Relaxed surfaces of NiGe (P6/mmm)

Miller indices refer to the conventional cell with roughly a = 5.0 Å, c = 3.9 Å. A slab's termination, or an adsorbate's site, needn't be the most stable one. Unless it was free, the lattice is the bulk crystal's, which may come from another functional.

A (0001) slab (12 Ge and 12 Ni atoms), relaxed in r2SCAN with the first 12 atoms held:
24
Lattice="4.959 0 0 -2.4795 4.2947 0 0 0 27.6971" pbc="T T F"
Ge 2.48 1.432 10.909
Ge 0 2.863 10.909
Ge 0 0 12.869
Ni 2.48 0 12.869
Ni -1.24 2.147 12.869
Ni 1.24 2.147 12.869
Ge 2.48 1.432 14.828
Ge 0 2.863 14.828
Ge 0 0 16.788
Ni 2.48 0 16.788
Ni -1.24 2.147 16.788
Ni 1.24 2.147 16.788
Ge 2.48 1.432 6.913
Ge 0 2.863 6.913
Ge 0 0 8.967
Ni 2.48 0 8.952
Ni -1.24 2.147 8.952
Ni 1.24 2.147 8.952
Ge 2.48 1.432 18.746
Ge 0 2.863 18.746
Ni 2.48 0 20.611
Ni -1.24 2.147 20.611
Ni 1.24 2.147 20.611
Ge 0 0 21.005

A (0001) slab (24 Ge and 24 Ni atoms), relaxed in r2SCAN:
48
Lattice="4.959 0 0 0 8.5893 0 0 0 29.6567" pbc="T T F"
Ge 2.48 1.426 7.067
Ge 0 2.869 7.067
Ge 2.48 4.381 8.781
Ge 0 8.503 8.781
Ni 0 4.302 8.982
Ni 2.48 8.582 8.982
Ni 1.24 2.147 9.088
Ni 3.719 2.147 9.088
Ni 1.24 6.442 9.126
Ni 3.719 6.442 9.126
Ge 2.48 1.395 10.973
Ge 0 2.9 10.973
Ge 0 5.704 10.989
Ge 2.48 7.18 10.989
Ni 2.48 0.008 12.906
Ni 1.24 2.147 12.911
Ni 3.719 2.147 12.911
Ni 0 4.287 12.906
Ni 1.24 6.442 12.909
Ni 3.719 6.442 12.909
Ge 0 0.003 13.51
Ge 2.48 4.291 13.51
Ge 2.48 1.429 14.836
Ge 0 2.866 14.836
Ge 0 5.723 14.821
Ge 2.48 7.161 14.821
Ge 2.48 4.298 16.147
Ge 0 8.586 16.147
Ni 1.24 2.147 16.748
Ni 3.719 2.147 16.748
Ni 1.24 6.442 16.746
Ni 3.719 6.442 16.746
Ni 0 4.302 16.751
Ni 2.48 8.582 16.751
Ge 2.48 1.409 18.667
Ge 0 2.886 18.667
Ge 0 5.69 18.684
Ge 2.48 7.194 18.684
Ni 1.24 2.147 20.531
Ni 3.719 2.147 20.531
Ni 1.24 6.442 20.568
Ni 3.719 6.442 20.568
Ni 2.48 0.008 20.675
Ni 0 4.287 20.675
Ge 0 0.087 20.876
Ge 2.48 4.208 20.876
Ge 0 5.721 22.59
Ge 2.48 7.163 22.59

A (11-21) slab (15 Ge and 15 Ni atoms), relaxed in r2SCAN with the first 8 atoms held:
30
Lattice="6.3208 0 0 0.4847 6.3022 0 0 0 24.4569" pbc="T T F"
Ge 2.43 2.25 11.181
Ni 5.833 5.401 11.181
Ni 3.403 0.224 12.228
Ge 5.59 1.275 12.228
Ni 0.485 3.376 12.228
Ge 1.7 5.476 12.228
Ni 1.457 1.35 13.276
Ge 4.86 4.501 13.276
Ge 3.644 1.034 7.743
Ge 1.31 3.554 7.743
Ni 5.753 2.025 8.188
Ni 2.46 5.581 8.188
Ni 3.554 3.291 8.943
Ni 1.772 1.641 9.008
Ge 0.058 0.054 9.207
Ge 5.629 3.291 10.071
Ge 3.713 5.36 10.071
Ni 4.312 1.223 10.17
Ni 1.55 4.206 10.17
Ge 3.651 1.385 14.332
Ge 1.661 3.534 14.332
Ni 5.894 2.399 14.367
Ni 2.844 5.692 14.367
Ni 3.89 3.603 15.091
Ge 0.453 0.419 15.602
Ni 4.798 1.487 16.351
Ni 1.85 4.67 16.351
Ge 6.014 3.635 16.57
Ge 4.086 5.717 16.57
Ge 3.452 3.197 17.452

A (10-10) slab (24 Ge and 24 Ni atoms), relaxed in r2SCAN:
48
Lattice="4.959 0 0 0 7.8384 0 0 0 31.1586" pbc="T T F"
Ge 0 0 7.077
Ni 2.48 0 7.147
Ge 2.48 2.043 8.23
Ge 2.48 5.795 8.23
Ni 1.251 0 9.24
Ni 3.708 0 9.24
Ni 1.278 3.919 9.19
Ni 3.681 3.919 9.19
Ge 0 1.998 9.711
Ge 0 5.84 9.711
Ni 0 0 11.31
Ge 2.48 0 11.281
Ni 0 3.919 11.337
Ge 2.48 3.919 11.262
Ge 0 1.962 12.693
Ge 0 5.876 12.693
Ni 1.244 0 13.433
Ni 3.715 0 13.433
Ni 1.245 3.919 13.448
Ni 3.714 3.919 13.448
Ge 2.48 1.958 14.158
Ge 2.48 5.88 14.158
Ge 0 0 15.578
Ni 2.48 0 15.579
Ge 0 3.919 15.581
Ni 2.48 3.919 15.579
Ge 2.48 1.961 17
Ge 2.48 5.877 17
Ni 1.245 0 17.711
Ni 3.714 0 17.711
Ni 1.244 3.919 17.726
Ni 3.715 3.919 17.726
Ge 0 1.957 18.466
Ge 0 5.881 18.466
Ni 0 0 19.821
Ni 0 3.919 19.849
Ge 2.48 0 19.896
Ge 2.48 3.919 19.877
Ge 0 1.921 21.448
Ge 0 5.918 21.448
Ni 1.251 3.919 21.919
Ni 3.708 3.919 21.919
Ni 1.278 0 21.969
Ni 3.681 0 21.969
Ge 2.48 1.876 22.929
Ge 2.48 5.962 22.929
Ni 2.48 3.919 24.012
Ge 0 3.919 24.081

A (20-21) slab (18 Ge and 18 Ni atoms), relaxed in r2SCAN with the first 12 atoms held:
36
Lattice="4.959 0 0 2.4795 8.9378 0 0 0 24.0237" pbc="T T F"
Ge 2.48 5.844 10.756
Ni 2.48 3.437 11.07
Ge 4.959 3.437 11.07
Ni 3.719 7.906 11.07
Ni 6.199 7.906 11.07
Ge 2.48 1.031 11.384
Ge 4.959 0.343 12.64
Ni 1.24 2.405 12.953
Ni 3.719 2.405 12.953
Ni 2.48 6.874 12.953
Ge 4.959 6.874 12.953
Ge 2.48 4.468 13.267
Ge 4.966 8.054 6.928
Ni 4.958 5.696 7.386
Ni 1.2 1.085 7.487
Ni 3.765 1.087 7.49
Ge 4.963 3.171 7.476
Ge 2.481 6.061 7.636
Ge 2.48 2.496 8.784
Ge 2.482 8.422 8.768
Ni 2.479 0.009 9.245
Ni 3.734 4.497 9.226
Ni 6.186 4.497 9.224
Ge 4.96 6.57 9.52
Ge 4.958 3.742 14.504
Ni 4.959 1.364 14.779
Ni 3.732 5.814 14.8
Ni 6.184 5.815 14.798
Ge 2.479 7.815 15.24
Ge 2.477 1.889 15.255
Ge 2.478 4.25 16.388
Ni 1.28 0.288 16.537
Ni 3.674 0.286 16.534
Ge 4.955 7.14 16.548
Ni 4.96 4.615 16.638
Ge 4.953 2.258 17.096
